Relaxed surfaces of Co3Al2Ge2 (R-3m)

Miller indices refer to the conventional cell with roughly a = 4.0 Å, c = 19.1 Å. A slab's termination, or an adsorbate's site, needn't be the most stable one. Unless it was free, the lattice is the bulk crystal's, which may come from another functional.

A (0001) slab (4 Al, 6 Co and 4 Ge atoms), relaxed in r2SCAN:
14
Lattice="3.9933 0 0 -1.9967 3.4583 0 0 0 25.2394" pbc="T T F"
Ge 0 0 7.038
Co 1.997 1.153 7.85
Al 0 2.306 8.543
Co 0 0 9.455
Al 1.997 1.153 10.259
Co 0 2.306 11.021
Ge 0 0 11.849
Ge 0 2.306 13.39
Co 0 0 14.218
Al 1.997 1.153 14.981
Co 0 2.306 15.785
Al 0 0 16.696
Co 1.997 1.153 17.389
Ge 0 2.306 18.202
